Relaxed structures: amorphous SiO2/HfO2 with an oxide layer of 50% Eu and 50% Sr

Each slab has the added oxide between SiO2 below and HfO2 above. Learned potentials melted, quenched and relaxed it. DFT then relaxed only its middle, for up to 12 steps.

A slab (Eu4Hf24O106Si24Sr4), relaxed in r2SCAN:
162
Lattice="10.5 0 0 0 10.5 0 0 0 29" pbc="T T F"
O 7.79 6.24 5.236
O 10.41 6.859 5.226
O 4.939 6.402 5.287
O 6.233 4.165 5.461
O 9.533 4.225 5.566
O 2.525 7.428 5.61
O 0.733 9.463 5.597
O 2.498 0.951 5.776
Si 6.339 5.727 5.791
Si 9.263 5.832 5.818
O 10.414 1.648 5.882
O 7.831 2.153 5.857
Si 0.988 7.881 5.946
O 5.089 1.95 6.019
Si 1.001 0.464 6.223
Si 6.422 2.822 6.328
Si 9.294 2.764 6.292
Si 3.802 6.824 6.402
Si 3.625 1.691 6.687
O 2.949 3.075 7.174
O 3.467 5.588 7.436
O 6.349 5.993 7.397
O 9.305 6.053 7.442
O 4.55 7.909 7.368
O 0.857 7.606 7.548
O 0.977 0.293 7.829
O 1.061 4.887 7.785
O 3.947 0.714 7.921
O 9.174 3.035 7.915
O 6.599 3.22 7.915
O 7.126 8.416 7.872
Si 2.572 4.368 8.048
Si 5.906 7.375 8.103
Si 0.24 6.236 8.178
O 9.079 9.995 8.561
O 6.504 0.295 8.665
Si 7.905 3.385 8.892
Si 7.565 9.588 8.891
Si 0.095 10.459 9.123
Si 4.864 0.26 9.181
O 3.134 3.995 9.501
O 7.658 4.904 9.61
O 5.721 6.906 9.631
O 4.561 9.315 9.727
O 10.489 1.44 9.786
O 0.323 6.274 9.8
O 0.76 9.432 10.147
O 7.954 2.486 10.231
O 4.383 1.335 10.383
Si 6.506 5.713 10.401
O 7.55 8.943 10.428
O 0.692 3.773 10.835
Si 3.69 4.46 10.945
O 5.26 4.83 10.928
Si 0.928 5.346 11.049
Si 0.441 2.171 11.124
O 2.574 5.666 11.23
Sr 3.361 8.337 11.432
Sr 9.928 8.181 11.517
O 1.838 1.501 11.654
Si 3.502 1.646 11.708
O 7.077 6.646 11.675
Si 6.85 8.346 11.789
Si 8.093 2.37 11.879
O 3.589 3.265 12.013
O 9.707 2.029 12.163
O 0.168 6.002 12.264
O 7.16 1.185 12.416
O 5.502 8.839 12.456
O 7.753 3.764 12.616
O 7.999 8.734 12.873
O 3.944 0.854 13.03
O 4.792 5.68 13.723
Eu 6.895 5.291 13.842
O 2.601 7.257 13.926
Eu 6.006 0.297 13.963
O 10.194 8.465 14.1
Si 8.607 8.33 14.376
Eu 0.371 5.769 14.451
O 2.412 4.755 14.608
Si 3.456 6.006 14.55
O 8.397 6.739 14.592
Sr 2.332 2.313 14.78
O 10.312 3.636 14.863
O 7.703 9.279 15.334
Sr 1.604 8.832 15.424
O 7.508 1.607 15.483
O 0.863 0.642 15.776
O 4.416 0.865 15.811
Hf 8.848 3.019 15.907
O 7.587 4.588 15.963
O 3.932 6.327 16.129
O 0.748 6.685 16.447
Eu 7.757 0.116 17.134
O 9.441 1.78 17.452
Hf 3.967 0.541 17.624
O 2.352 1.937 17.588
Hf 0.659 0.646 17.667
O 9.419 4.266 17.7
O 9.727 9.58 17.659
O 2.374 9.72 17.68
O 5.74 4.302 17.78
Hf 7.552 5.428 17.818
O 5.671 9.855 17.777
Hf 4.218 5.679 17.935
O 2.328 4.766 17.954
Hf 0.429 5.738 18.073
O 6.177 6.85 18.195
O 9.002 6.752 18.364
O 3.854 7.32 19.022
O 4.328 1.939 19.071
O 7.498 1.947 19.095
Hf 2.341 3.178 19.224
Hf 5.708 8.529 19.226
Hf 9.349 2.937 19.281
O 0.835 7.27 19.274
Hf 9.531 8.465 19.265
O 0.603 1.966 19.386
Hf 5.89 3.092 19.369
Hf 2.348 8.599 19.37
O 7.629 9.247 19.617
O 7.626 4.49 19.694
O 0.549 4.42 19.785
O 4.109 4.439 19.794
O 4.066 9.737 19.806
O 0.641 9.758 19.801
O 2.359 3.266 21.402
O 5.857 3.265 21.402
O 9.357 3.266 21.403
O 2.356 8.516 21.403
O 5.858 8.516 21.405
O 9.357 8.516 21.405
O 2.359 0.541 21.598
O 5.86 0.54 21.597
O 9.357 0.54 21.602
O 2.361 5.791 21.595
O 5.857 5.791 21.598
O 9.358 5.789 21.601
Hf 0.609 4.677 21.886
Hf 4.109 4.677 21.887
Hf 7.607 4.677 21.887
Hf 0.608 9.926 21.889
Hf 4.108 9.928 21.887
Hf 7.608 9.927 21.891
Hf 2.36 2.013 22.985
Hf 5.859 2.012 22.985
Hf 9.358 2.012 22.987
Hf 2.36 7.261 22.985
Hf 5.858 7.262 22.987
Hf 9.359 7.261 22.988
O 0.609 0.864 23.412
O 4.11 0.865 23.412
O 7.607 0.864 23.416
O 0.609 3.303 23.356
O 4.108 3.305 23.358
O 7.604 3.304 23.357
O 0.611 6.112 23.411
O 4.109 6.114 23.414
O 7.607 6.115 23.411
O 0.608 8.552 23.36
O 4.104 8.555 23.357
O 7.608 8.554 23.363

A slab (Eu4Hf24O106Si24Sr4), relaxed in r2SCAN:
162
Lattice="10.5 0 0 0 10.5 0 0 0 29" pbc="T T F"
O 7.074 5.351 5.133
O 8.519 3.264 5.204
O 4.987 6.878 5.293
O 9.658 9.838 5.324
O 0.181 1.954 5.472
O 0.359 4.674 5.485
O 10.15 7.222 5.496
O 5.812 2.971 5.571
O 3.707 4.437 5.608
O 2.232 6.563 5.563
O 7.643 7.976 5.574
Si 7.146 3.866 5.801
Si 6.57 6.749 5.783
Si 9.993 3.36 5.896
Si 3.713 6.039 5.956
Si 9.18 8.419 6
Si 0.029 0.477 6.124
Si 0.732 6.16 6.064
O 3.584 1.677 6.216
Si 4.358 3.107 6.305
O 1.559 10.446 6.332
Si 2.772 0.63 7.175
O 7.267 3.893 7.426
O 6.54 6.491 7.372
O 9.819 3.483 7.507
O 9.779 0.637 7.569
O 3.912 6.239 7.56
O 9.44 8.628 7.619
O 0.684 6.24 7.694
O 3.672 9.899 7.776
O 4.418 3.445 7.875
O 2.139 1.494 8.403
Si 8.556 4.02 8.381
Si 5.299 6.483 8.384
Si 9.726 9.904 8.645
O 8.817 5.601 8.704
O 5.199 7.98 8.99
Si 10.363 6.038 9.089
Si 3.961 9.098 9.144
O 0.737 9.742 9.166
Si 4.508 3.806 9.448
O 2.739 8.083 9.521
O 5.16 5.401 9.606
O 8.614 3.256 9.809
O 2.913 3.666 9.839
O 8.652 9.86 9.833
Si 2.107 2.233 9.894
O 0.164 7.351 9.974
O 0.264 4.813 10.085
Si 1.265 8.542 10.127
O 0.548 2.304 10.298
O 5.4 2.804 10.277
O 4.477 9.83 10.476
Si 10.004 3.488 10.651
O 2.784 1.532 11.251
Eu 5.055 7.476 11.326
O 7.039 8.135 11.319
Si 8.063 9.413 11.312
O 1.52 9.112 11.55
Eu 5.251 1.142 11.654
O 7.167 0.172 11.841
O 9.662 3.551 12.231
O 9.175 9.118 12.451
O 4.801 5.861 12.655
Si 2.659 1.835 12.922
O 1.451 2.819 13.232
O 4.111 2.502 13.282
O 0.758 5.304 13.299
Eu 0.64 9.561 13.44
Si 0.185 3.785 13.492
O 2.443 0.43 13.662
O 2.151 7.683 13.795
Si 4.63 5.517 14.194
Sr 7.412 9.878 14.189
O 5.309 0.472 14.333
O 9.811 0.696 14.321
Si 1.728 6.209 14.273
O 3.057 5.268 14.598
O 5.656 4.395 14.758
Hf 5.375 2.345 15.046
O 10.051 3.476 14.972
O 4.999 6.93 15.016
Sr 3.477 9.248 15.207
O 7.379 2.227 15.481
O 0.816 6.33 15.597
O 7.586 7.246 15.646
Hf 9.249 1.581 15.881
O 0.969 9.215 16.138
Si 6.069 7.301 16.193
Eu 9.741 7.725 16.23
O 8.381 10.154 16.312
Sr 7.963 4.562 16.507
O 4.362 2.896 16.644
O 5.554 8.786 16.595
Sr 1.067 4.416 17.051
O 5.981 6.191 17.455
O 9.454 2.941 17.677
O 9.754 6.007 17.661
O 10.219 0.584 17.77
O 3.118 8.402 17.782
O 3.044 0.355 17.903
O 3.111 5.496 17.877
O 6.298 0.588 17.98
Hf 4.732 4.344 17.994
Hf 1.332 9.606 18.038
Hf 8.163 10.039 18.21
O 6.639 3.601 18.405
O 9.593 8.582 18.363
Hf 4.792 9.537 18.371
O 6.894 8.654 18.85
O 1.421 2.871 18.973
Hf 10.175 1.937 19.227
Hf 2.937 6.917 19.292
Hf 2.887 1.649 19.446
Hf 6.257 1.942 19.404
O 4.408 2.949 19.411
Hf 10.071 6.84 19.417
O 1.26 8.106 19.388
Hf 6.364 6.863 19.495
O 4.642 8.082 19.708
O 8.234 0.946 19.751
O 1.184 0.446 19.883
O 4.693 0.46 19.945
O 4.777 5.599 19.866
O 1.18 5.701 19.906
O 8.17 6.037 19.918
O 2.934 1.71 21.536
O 6.439 1.707 21.535
O 9.937 1.71 21.539
O 2.933 6.961 21.537
O 6.438 6.957 21.532
O 9.939 6.958 21.533
O 2.937 4.431 21.732
O 6.437 4.43 21.726
O 9.938 4.43 21.734
O 2.936 9.683 21.734
O 6.438 9.679 21.729
O 9.936 9.681 21.729
Hf 1.185 0.297 22.021
Hf 4.688 0.295 22.018
Hf 8.187 0.297 22.019
Hf 1.188 5.547 22.021
Hf 4.687 5.545 22.017
Hf 8.188 5.545 22.015
Hf 2.937 2.959 23.121
Hf 6.437 2.959 23.118
Hf 9.936 2.959 23.125
Hf 2.936 8.209 23.122
Hf 6.437 8.207 23.118
Hf 9.936 8.208 23.119
O 1.187 1.664 23.496
O 4.686 1.662 23.49
O 8.187 1.664 23.495
O 1.187 4.107 23.548
O 4.688 4.104 23.544
O 8.183 4.107 23.546
O 1.185 6.914 23.495
O 4.689 6.912 23.491
O 8.188 6.913 23.488
O 1.184 9.357 23.546
O 4.688 9.354 23.545
O 8.186 9.355 23.546

A slab (Eu4Hf24O106Si24Sr4), relaxed in r2SCAN:
162
Lattice="10.5 0 0 0 10.5 0 0 0 29" pbc="T T F"
O 1.726 0.815 5.192
O 8.563 4.352 5.246
O 8.873 7.211 5.325
O 9.904 9.843 5.314
O 4.494 1.259 5.391
O 7.326 1.817 5.516
O 9.898 2.016 5.551
O 2.766 3.223 5.574
O 5.592 3.574 5.798
Si 0.227 0.651 5.854
Si 2.967 1.622 5.885
Si 8.563 2.838 5.932
Si 8.208 5.837 5.902
O 6.58 5.995 5.855
Si 5.797 2.002 6.059
O 1.761 5.754 6.078
Si 9.53 8.482 6.141
Si 2.728 4.519 6.527
Si 5.654 4.928 6.663
O 0.451 7.987 6.695
O 4.114 5.325 6.788
Si 1.43 6.865 7.229
O 8.553 8.902 7.354
O 0.432 0.506 7.47
O 2.876 1.287 7.479
O 8.455 3.114 7.545
O 8.64 5.703 7.473
O 5.712 1.647 7.63
O 2.188 3.916 7.942
O 2.737 7.598 7.859
O 4.354 9.666 7.948
O 6.353 4.644 8.109
Si 7.969 4.474 8.319
Si 5.326 0.298 8.532
Si 1.719 0.686 8.454
O 0.811 6.047 8.481
O 6.681 10.021 8.772
Si 3.32 8.718 8.851
Si 8.082 9.222 8.852
O 2.095 9.79 9.138
Si 1.155 4.582 9.165
O 10.354 3.791 9.453
Sr 4.298 3.621 9.577
O 9.244 10.087 9.607
O 1.502 1.71 9.694
O 7.841 7.914 9.785
O 4.721 0.928 9.938
O 7.964 4.617 9.909
O 3.942 8.158 10.174
O 2.316 4.7 10.325
O 5.618 5.111 11.109
Si 9.255 10.478 11.165
O 8.072 1.082 11.327
Si 1.374 1.718 11.295
Si 7.196 4.959 11.279
Si 7.781 7.874 11.396
Si 4.433 0.866 11.566
Sr 3.459 6.342 11.597
O 0.18 0.6 11.704
O 2.919 1.406 11.766
O 7.963 6.338 11.912
O 6.416 8.44 11.991
O 8.929 9.009 11.966
O 5.611 1.874 12.118
O 7.535 3.657 12.244
Si 7.241 2.064 12.345
O 0.993 2.957 12.297
O 4.481 10.023 12.413
Si 5.253 8.767 13.066
Si 1.787 3.991 13.326
O 3.39 4.02 13.267
O 4.354 7.51 13.476
O 1.247 5.532 13.621
O 7.726 1.566 13.781
Sr 10.199 1.565 14.506
Sr 9.628 7.936 14.476
O 5.89 9.165 14.505
O 1.252 3.404 14.811
O 0.607 9.806 14.929
Eu 4.788 4.028 15.077
Eu 6.831 0.451 15.457
O 6.207 5.554 15.597
Hf 1.164 5.184 15.698
Eu 4.938 7.375 15.685
O 5.066 1.865 15.841
O 3.187 5.598 15.912
O 2.319 1.086 15.977
O 9.86 5.895 15.952
O 8.237 9.122 16.008
Si 1.767 10.049 15.996
O 2.883 8.853 16.11
O 8.649 1.544 16.332
Hf 3.725 1.777 17.24
Eu 8.109 5.55 17.431
O 4.338 3.774 17.494
O 1.582 4.035 17.506
O 1.247 10.01 17.612
O 6.688 7.353 17.653
O 6.732 0.158 17.812
O 1.638 6.917 17.839
O 7.212 3.49 17.912
O 4.177 7.134 17.862
Hf 8.02 8.917 17.931
O 4.033 10.395 17.887
Hf 3.157 5.362 18.067
Hf 8.194 1.695 18.192
Hf 2.894 8.695 18.225
O 9.314 7.511 18.407
O 9.997 2.119 18.883
O 9.153 10.325 18.866
O 9.88 5.056 19.033
O 4.59 1.918 19.182
Hf 0.501 0.245 19.344
Hf 0.716 3.601 19.305
Hf 5.753 3.628 19.307
Hf 0.353 6.818 19.347
Hf 5.453 0.048 19.416
Hf 5.637 7.093 19.402
O 4.525 5.289 19.545
O 4.345 8.783 19.72
O 1.79 1.803 19.782
O 1.87 5.297 19.835
O 6.992 5.452 19.762
O 1.488 8.826 19.799
O 6.911 8.847 19.814
O 6.975 1.806 19.898
O 0.563 0.083 21.459
O 5.812 0.085 21.465
O 0.566 3.583 21.458
O 5.816 3.584 21.464
O 0.564 7.085 21.46
O 5.814 7.086 21.465
O 3.091 0.085 21.659
O 8.341 0.085 21.662
O 3.095 3.584 21.658
O 8.343 3.585 21.662
O 3.093 7.084 21.659
O 8.341 7.087 21.663
Hf 1.981 1.835 21.942
Hf 1.982 5.333 21.943
Hf 7.231 5.335 21.948
Hf 1.979 8.834 21.943
Hf 7.23 1.836 21.95
Hf 7.228 8.836 21.952
Hf 4.564 0.084 23.049
Hf 9.817 0.084 23.046
Hf 4.566 3.583 23.049
Hf 9.819 3.584 23.046
Hf 4.564 7.083 23.049
Hf 9.817 7.085 23.046
O 0.612 1.835 23.414
O 5.861 1.834 23.422
O 0.613 5.332 23.414
O 5.861 5.334 23.419
O 0.612 8.835 23.417
O 5.86 8.834 23.424
O 3.419 1.835 23.472
O 8.672 1.835 23.475
O 3.42 5.334 23.473
O 8.673 5.337 23.474
O 3.419 8.834 23.471
O 8.672 8.836 23.475

A slab (Eu4Hf24O106Si24Sr4), relaxed in r2SCAN:
162
Lattice="10.5 0 0 0 10.5 0 0 0 29" pbc="T T F"
O 9.453 1.031 5.199
O 2.692 1.472 5.211
O 0.976 9.902 5.191
O 3.265 4.152 5.434
O 9.105 8.671 5.398
O 3.424 9.337 5.384
O 4.354 6.725 5.457
O 8.498 3.562 5.58
Si 9.963 10.041 5.71
O 0.69 3.065 5.829
Si 2.359 10.477 5.806
O 5.934 4.643 5.869
O 8.193 6.123 5.924
Si 9.647 2.476 5.994
Si 2.338 2.895 5.962
Si 4.397 5.188 6.072
Si 4.208 8.184 6.204
Si 7.524 4.675 6.309
Si 8.807 7.499 6.531
O 5.645 8.907 6.483
O 9.979 10.101 7.333
O 2.252 0.192 7.438
O 10.143 7.243 7.394
O 2.799 2.696 7.518
O 9.347 2.107 7.557
O 3.961 5.355 7.64
O 3.351 7.867 7.557
O 7.769 8.031 7.638
O 7.481 0.161 7.684
Si 6.704 9.219 7.668
O 7.533 4.379 7.895
Si 9.003 0.622 8.114
Si 2.952 1.328 8.383
Si 3.072 6.487 8.393
O 1.5 6.109 8.526
O 4.458 0.77 8.646
Si 10.449 6.311 8.677
O 9.851 4.808 8.761
O 5.968 9.184 9.092
Si 8.37 4.309 9.233
O 9.076 0.572 9.724
Si 5.356 0.008 9.794
O 2.178 1.681 9.758
O 3.491 6.744 9.944
O 8.172 2.935 9.972
O 9.976 7.056 10.092
O 7.864 5.452 10.28
O 6.503 0.967 10.422
O 3.501 3.976 10.538
Si 8.044 1.474 10.653
Si 2.608 2.738 10.944
O 4.508 9.849 10.999
Si 8.968 6.239 11.168
Sr 1.76 7.95 11.398
O 1.216 3.204 11.735
Eu 4.222 5.587 11.8
O 10.009 5.244 11.882
O 3.535 1.842 11.956
O 1.857 10.209 12.057
O 8.447 1.546 12.179
O 8.051 7.03 12.211
O 9.142 9.36 12.259
Si 4.876 9.144 12.439
O 4.131 7.744 12.537
Si 0.81 4.566 12.588
O 2.087 5.62 12.603
O 6.485 9.143 12.702
Si 2.925 0.619 12.831
Si 8.009 8.492 12.948
Eu 10.354 0.529 13.043
O 4.228 10.292 13.459
Sr 6.698 1.18 14.006
O 2.058 1.337 14.007
O 0.503 4.315 14.135
O 4.51 4.851 14.213
O 0.3 9.229 14.443
O 8.134 8.31 14.556
O 6.97 3.522 14.681
O 9.24 0.916 14.925
O 4.644 2.397 15.109
Si 5.469 3.862 15.161
Eu 2.407 5.206 15.162
O 1.917 7.409 15.657
Si 1.297 8.924 15.659
Hf 2.961 1.627 15.793
Sr 9.323 3.327 15.8
Hf 8.866 9.663 15.832
O 7.035 10.443 16.031
O 1.869 3.203 16.083
O 2.246 10.206 16.078
O 5.514 4.414 16.699
O 0.238 9.009 16.966
Sr 6.596 6.847 17.266
O 0.121 4.931 17.615
O 8.18 8.879 17.647
O 7.964 4.84 17.74
O 2.774 5.081 17.711
O 5.379 8.852 17.743
O 2.799 1.597 17.843
O 0.252 1.68 17.829
O 8.042 1.842 17.818
O 5.462 1.625 17.857
Eu 1.402 6.903 17.983
Hf 6.549 10.41 18.03
Hf 6.628 3.316 18.179
Hf 1.354 3.414 18.183
O 2.618 8.782 18.215
Hf 1.449 10.458 18.244
O 5.063 6.68 19.114
Hf 9.17 5.148 19.316
O 10.21 6.987 19.313
Hf 9.279 1.633 19.379
Hf 3.869 5.175 19.446
Hf 4.185 8.529 19.364
O 10.309 10.23 19.404
Hf 4.076 1.621 19.458
O 5.093 3.532 19.476
Hf 9.005 8.576 19.468
O 10.316 3.422 19.599
O 5.074 10.39 19.669
O 2.55 3.404 19.832
O 7.8 6.924 19.832
O 7.787 10.436 19.791
O 2.492 0.205 19.917
O 7.795 3.406 19.884
O 2.618 6.806 19.903
O 3.719 1.678 21.507
O 8.969 1.677 21.509
O 3.718 5.172 21.505
O 8.968 5.174 21.51
O 3.717 8.677 21.503
O 8.966 8.675 21.508
O 1.191 1.68 21.703
O 6.44 1.673 21.697
O 1.189 5.176 21.701
O 6.44 5.17 21.702
O 1.189 8.677 21.703
O 6.439 8.671 21.699
Hf 2.308 3.428 21.991
Hf 7.558 3.422 21.99
Hf 2.303 6.926 21.987
Hf 7.554 6.921 21.991
Hf 2.305 10.428 21.989
Hf 7.556 10.423 21.99
Hf 4.972 1.671 23.091
Hf 10.221 1.677 23.094
Hf 4.969 5.169 23.091
Hf 10.221 5.174 23.094
Hf 4.967 8.671 23.088
Hf 10.217 8.675 23.093
O 0.869 3.428 23.52
O 3.677 3.426 23.466
O 6.119 3.418 23.516
O 8.927 3.425 23.467
O 0.865 6.924 23.516
O 3.673 6.927 23.458
O 6.114 6.92 23.514
O 8.923 6.928 23.465
O 0.866 10.427 23.515
O 3.675 10.423 23.462
O 6.117 10.422 23.512
O 8.924 10.425 23.465

A slab (Eu4Hf24O106Si24Sr4), relaxed in r2SCAN:
162
Lattice="10.5 0 0 0 10.5 0 0 0 29" pbc="T T F"
O 9.097 1.572 5.165
O 8.231 4.339 5.253
O 7.171 6.848 5.255
O 8.261 9.441 5.31
O 0.413 10.182 5.554
Si 9.341 0.075 5.816
O 5.529 4.785 5.925
Si 7.1 5.345 5.935
Si 7.196 8.347 5.943
O 3.192 10.084 5.906
Si 8.939 3.014 5.957
O 5.653 8.899 5.96
O 5.599 0.946 6.139
O 2.897 3.779 6.378
O 10.487 3.394 6.467
Si 4.717 10.113 6.526
Si 1.708 10.411 6.538
O 1.726 1.472 6.976
O 7.702 2.66 6.98
Si 1.526 3.075 7.042
Si 4.393 4.19 6.984
O 10.171 6.429 7.189
Si 6.295 1.896 7.277
O 9.164 0.213 7.434
O 7.541 5.536 7.495
O 7.702 8.119 7.472
O 5.116 2.912 7.679
O 1.435 9.415 7.794
O 4.487 10.1 8.135
O 4.138 5.215 8.216
Si 7.386 6.855 8.439
O 6.744 0.899 8.469
O 1.603 3.578 8.575
Si 0.029 6.276 8.653
Si 8.28 0.438 8.754
O 5.848 6.997 8.938
Si 1.392 8.773 9.246
O 1.277 7.142 9.279
O 9.127 1.508 9.547
Si 5.063 5.66 9.493
O 8.666 7.111 9.592
O 10.315 5.04 9.67
O 7.998 9.652 9.674
Si 4.174 10.081 9.755
O 6.256 4.568 9.889
Si 0.958 3.925 10.013
O 0.013 9.105 10.078
O 2.712 9.251 10.053
Si 8.994 8.591 10.305
O 3.988 1.094 10.409
O 5.196 9.249 10.643
O 4.219 6.1 10.737
O 0.286 2.742 10.882
Si 9.352 2.025 11.038
O 2.033 4.551 11.033
Si 6.743 3.945 11.33
O 8.148 3.051 11.351
O 5.548 2.904 11.768
Si 4.354 1.78 11.879
O 8.637 8.673 11.897
O 9.445 0.775 12.072
Eu 3.237 7.218 12.206
O 7.004 5.061 12.425
O 3.09 2.62 12.528
Si 2.24 4.046 12.595
Eu 6.128 9.401 12.574
O 4.846 0.637 12.897
Si 9.22 9.901 12.934
O 3.159 5.215 13.307
O 0.883 4.003 13.421
O 4.967 7.775 13.352
O 0.081 9.296 13.501
Sr 9.2 5.157 13.65
O 7.967 10.123 13.912
Sr 5.432 4.564 14.209
O 2.303 8.277 14.331
O 0.136 6.834 14.756
Si 0.703 8.338 14.754
O 7.598 4.696 15.295
Eu 4.24 7.978 15.494
Sr 1.842 4.927 15.619
Sr 2.063 0.753 15.815
O 6.036 2.593 15.932
Eu 7.281 0.564 15.991
O 0.484 9.308 16.034
O 0.926 2.726 16.124
O 4.665 5.936 16.07
O 5.436 9.687 16.126
Si 7.336 3.561 16.378
O 8.546 2.48 16.526
O 8.721 0.017 17.558
O 3.725 0.87 17.755
Hf 10.42 2.758 17.805
O 6.625 4.159 17.784
O 3.824 7.897 17.759
O 3.98 4.168 17.938
O 9.222 4.478 17.948
O 1.199 4.557 17.939
O 9.106 7.645 17.934
O 0.88 0.733 17.977
O 1.135 7.639 17.997
O 6.29 7.755 18
O 6.31 0.796 18.086
Hf 5.04 6.046 18.1
Hf 10.318 9.363 18.114
Hf 5.11 9.541 18.232
Hf 5.036 2.472 18.308
Hf 10.307 6.088 18.506
O 8.858 2.36 19.336
Hf 7.861 0.616 19.43
Hf 2.368 0.796 19.409
Hf 7.724 7.73 19.448
Hf 2.504 7.826 19.44
Hf 7.828 4.214 19.493
Hf 2.529 4.259 19.457
O 3.616 6.077 19.531
O 3.614 9.595 19.616
O 3.612 2.456 19.739
O 1.102 2.621 19.734
O 6.357 5.877 19.784
O 8.956 9.434 19.765
O 1.112 9.485 19.841
O 6.321 2.643 19.896
O 8.874 6.015 19.907
O 6.383 9.486 19.879
O 1.151 6.022 19.998
O 2.252 0.757 21.539
O 7.504 0.765 21.546
O 2.254 4.261 21.54
O 7.504 4.255 21.545
O 2.253 7.759 21.544
O 7.503 7.759 21.544
O 4.976 0.761 21.735
O 10.225 0.759 21.734
O 4.976 4.258 21.738
O 10.226 4.261 21.736
O 4.977 7.759 21.739
O 10.225 7.76 21.738
Hf 0.84 2.51 22.021
Hf 6.093 2.51 22.031
Hf 0.841 6.011 22.026
Hf 6.09 6.008 22.028
Hf 0.841 9.51 22.024
Hf 6.09 9.511 22.026
Hf 3.504 0.758 23.124
Hf 8.756 0.759 23.129
Hf 3.504 4.257 23.127
Hf 8.756 4.258 23.13
Hf 3.505 7.758 23.128
Hf 8.755 7.759 23.128
O 2.21 2.51 23.494
O 7.461 2.512 23.508
O 9.904 2.508 23.549
O 2.21 6.01 23.501
O 7.461 6.011 23.501
O 2.21 9.513 23.499
O 4.651 9.509 23.55
O 7.461 9.513 23.499
O 4.651 2.507 23.553
O 4.652 6.008 23.552
O 9.902 6.009 23.552
O 9.902 9.51 23.552

A slab (Eu4Hf24O106Si24Sr4), relaxed in r2SCAN:
162
Lattice="10.5 0 0 0 10.5 0 0 0 29" pbc="T T F"
O 8.393 4.509 5.098
O 8.244 7.063 5.088
O 7.973 9.884 5.172
O 0.347 5.81 5.309
O 7.394 2.097 5.44
O 5.726 4.216 5.573
O 3.001 4.612 5.602
Si 9.213 5.822 5.624
O 9.852 1.128 5.776
Si 8.248 0.815 5.949
Si 7.237 3.66 5.877
Si 8.273 8.459 5.929
O 0.649 3.451 6.019
Si 1.443 4.853 6.112
O 4.195 2.248 6.209
Si 4.308 3.884 6.296
O 9.821 8.393 6.366
Si 0.405 1.994 6.656
O 1.873 1.411 6.907
O 1.326 9.439 7.176
Si 3.43 1.327 7.297
O 9.158 5.789 7.251
O 7.431 8.527 7.345
O 3.8 10.243 7.401
O 7.784 0.582 7.502
O 7.485 3.846 7.489
O 1.698 5.361 7.643
Si 0.031 8.687 7.769
O 4.382 4.26 7.9
O 3.086 7.684 7.963
Si 2.68 9.255 8.024
O 10.147 2.132 8.052
Si 8.338 4.94 8.347
Si 7.905 9.722 8.383
Si 1.965 6.646 8.582
O 0.535 7.417 8.639
O 9.495 9.501 8.713
O 3.798 1.893 8.769
Si 4.547 3.265 9.177
O 7.531 6.014 9.253
O 9.242 4.104 9.405
O 6.796 9.736 9.496
Si 9.692 2.552 9.59
O 2.499 9.722 9.561
O 5.953 3.068 9.862
O 5.056 6.265 9.984
O 2.378 6.25 10.113
O 8.526 1.571 10.229
O 3.653 4.011 10.367
Si 6.601 6.305 10.527
Si 3.769 5.62 10.718
O 0.279 2.615 10.853
Si 6.35 9.299 10.968
O 4.739 9.388 10.997
Si 3.203 9.9 10.996
O 6.813 7.77 11.231
O 3.338 0.966 11.471
Si 8.073 1.164 11.77
O 6.798 5.366 11.816
O 7.283 10.238 11.899
Eu 5.547 3.499 12.018
O 2.177 9.162 11.991
O 3.888 5.634 12.306
Si 0.075 2.353 12.494
O 9.466 1.155 12.631
O 7.148 2.176 12.595
Sr 1.263 5.545 12.633
O 0.024 7.652 12.827
Si 2.976 1.427 12.977
O 1.416 1.693 13.15
Si 1.278 8.578 13.222
O 3.826 2.723 13.389
O 10.33 3.673 13.367
O 4.896 8.375 13.549
Eu 6.021 6.498 13.744
O 3.306 0.184 13.976
O 2.262 7.482 13.966
O 5.796 4.222 14.222
O 0.844 9.638 14.368
Si 4.45 9.597 14.449
O 5.695 0.011 14.904
O 2.417 4.928 14.942
Sr 7.21 2.017 15.1
Sr 9.527 8.123 15.125
Hf 4.089 3.857 15.158
O 7.228 7.481 15.26
Hf 2.735 6.813 15.736
O 3.7 8.968 15.824
Eu 1.941 0.133 16.026
O 3.098 2.247 16.045
O 4.547 5.866 16.019
Sr 0.443 3.874 16.066
O 8.339 10.296 16.128
O 0.825 6.537 16.422
Eu 6.405 9.103 16.492
O 8.637 3.3 16.683
O 5.323 3.548 16.898
O 0.299 9.161 17.164
O 5.633 0.686 17.593
O 0.471 1.195 17.665
Hf 9.292 0.094 17.786
Hf 4.179 2.145 17.837
O 2.866 7.133 17.799
Hf 5.12 5.38 17.956
O 5.73 7.41 18.087
O 2.98 0.549 18.156
Hf 0.756 7.507 18.206
O 9.307 7.033 18.297
O 3.144 3.959 18.368
Hf 8.505 3.606 18.543
O 7.094 5.171 18.545
O 10.437 4.061 18.632
O 7.594 9.365 18.701
O 8.094 1.579 18.809
Hf 7.561 7.249 19.111
Hf 1.512 0.457 19.397
Hf 6.376 0.513 19.371
Hf 3.803 7.935 19.411
O 1.997 8.888 19.48
O 10.168 10.02 19.574
O 5.076 2.155 19.678
Hf 1.677 4.156 19.696
O 4.39 6.008 19.763
O 1.046 6.142 19.956
O 5.083 9.377 20.052
O 1.185 2.253 20.23
O 6.698 6.747 20.845
O 8.977 7.694 20.933
O 8.562 3.636 21.122
O 3.319 4.101 21.333
O 5.95 0.719 21.442
Hf 9.745 9.631 21.407
O 3.337 0.721 21.493
O 8.657 0.823 21.47
O 5.848 4.166 21.451
O 3.387 7.571 21.457
O 0.565 4.193 21.676
Hf 10.396 6.19 21.658
Hf 4.827 2.447 21.828
Hf 9.995 2.392 21.935
Hf 4.933 5.981 21.858
O 0.637 0.534 22
O 0.659 8.138 22.206
Hf 4.734 9.66 22.171
Hf 7.508 7.402 22.53
O 5.532 7.929 22.66
Hf 7.419 4.094 22.854
O 8.812 5.827 22.866
Hf 7.287 0.781 23.007
Hf 2.113 4.196 22.978
O 8.247 9.302 22.969
Hf 2.212 0.917 23.139
Hf 2.353 7.543 23.115
O 6.181 2.533 23.337
O 3.46 2.517 23.369
O 3.538 5.809 23.378
O 6.382 5.768 23.356
O 1.084 5.952 23.419
O 0.982 2.526 23.541
O 8.656 2.45 23.488
O 2.914 9.498 23.564
O 5.671 10.337 23.746
